Relaxed surfaces of Ti3NC (P3112)

Miller indices refer to the conventional cell with roughly a = 5.2 Å, c = 14.7 Å. A slab's termination, or an adsorbate's site, needn't be the most stable one. Unless it was free, the lattice is the bulk crystal's, which may come from another functional.

A (10-12) slab (18 C, 18 N and 54 Ti atoms), relaxed in r2SCAN with the first 30 atoms held:
90
Lattice="5.2383 0 0 0 17.2877 0 0 0 25.686" pbc="T T F"
C 0 3.607 11.238
C 1.764 9.386 11.212
N 3.476 15.148 11.212
Ti 4.383 13.371 11.805
Ti 0.921 1.86 11.86
Ti 1.828 4.626 11.873
Ti 2.683 7.534 11.926
Ti 3.477 10.335 11.884
Ti 5.174 16.135 11.9
N 2.619 2.814 12.523
N 3.507 5.701 12.515
N 4.381 8.591 12.5
C 0.865 14.352 12.503
Ti 4.317 3.835 13.078
Ti 0.953 9.573 13.106
Ti 2.682 15.347 13.1
Ti 5.175 6.815 13.169
Ti 1.761 12.534 13.24
Ti 3.525 1.01 13.252
C 0 2.025 13.803
C 1.755 7.796 13.791
N 2.619 10.683 13.78
C 3.474 13.561 13.786
N 4.351 16.432 13.802
Ti 5.191 14.572 14.344
Ti 2.667 6.052 14.421
Ti 3.474 8.859 14.353
Ti 0.791 0.2 14.475
Ti 1.713 2.973 14.463
Ti 4.285 11.785 14.469
C 4.555 11.722 7.449
N 1.108 0.205 7.492
C 2.917 5.985 7.461
Ti 1.763 15.819 8.034
Ti 2.569 1.19 8.131
Ti 3.606 4.314 8.089
Ti 4.489 6.953 8.115
Ti 0.071 9.964 8.116
Ti 0.827 12.67 8.119
N 0.872 8.113 8.629
C 3.473 16.728 8.62
N 0.038 5.21 8.664
N 1.701 10.959 8.696
Ti 1.757 6.259 9.042
Ti 0.052 0.44 9.147
Ti 3.545 11.92 9.137
Ti 2.507 9.207 9.321
Ti 0.907 3.441 9.404
Ti 4.35 14.953 9.389
N 1.723 1.536 9.915
C 2.626 4.454 9.921
C 4.344 10.177 9.922
N 5.202 13.053 9.884
C 0.832 15.964 9.91
Ti 2.557 16.962 10.547
Ti 3.417 2.597 10.603
Ti 4.35 5.382 10.645
Ti 0.028 8.422 10.578
Ti 0.816 11.238 10.575
Ti 1.664 14.18 10.596
C 2.619 1.22 15.101
C 4.369 7.009 15.08
N 0.848 12.76 15.069
Ti 4.456 2.227 15.739
Ti 0.869 7.948 15.708
Ti 1.765 10.976 15.678
Ti 2.55 13.762 15.721
Ti 3.544 16.727 15.716
Ti 0.07 5.157 15.755
N 1.778 6.203 16.338
N 0.025 0.401 16.368
N 0.914 3.33 16.385
C 3.496 11.967 16.373
Ti 1.73 1.422 16.951
Ti 2.588 4.462 17.008
Ti 3.595 7.217 17.008
Ti 4.45 10.126 17.039
Ti 0.081 12.96 16.992
Ti 0.939 15.883 17.088
C 4.38 5.417 17.708
N 0.02 8.303 17.68
C 0.862 11.184 17.748
N 1.737 14.055 17.691
C 2.577 16.956 17.792
Ti 0.064 3.663 18.142
Ti 0.856 6.497 18.118
Ti 1.644 9.352 18.079
Ti 2.563 12.272 18.132
Ti 3.392 15.13 18.084
Ti 4.362 0.556 18.154
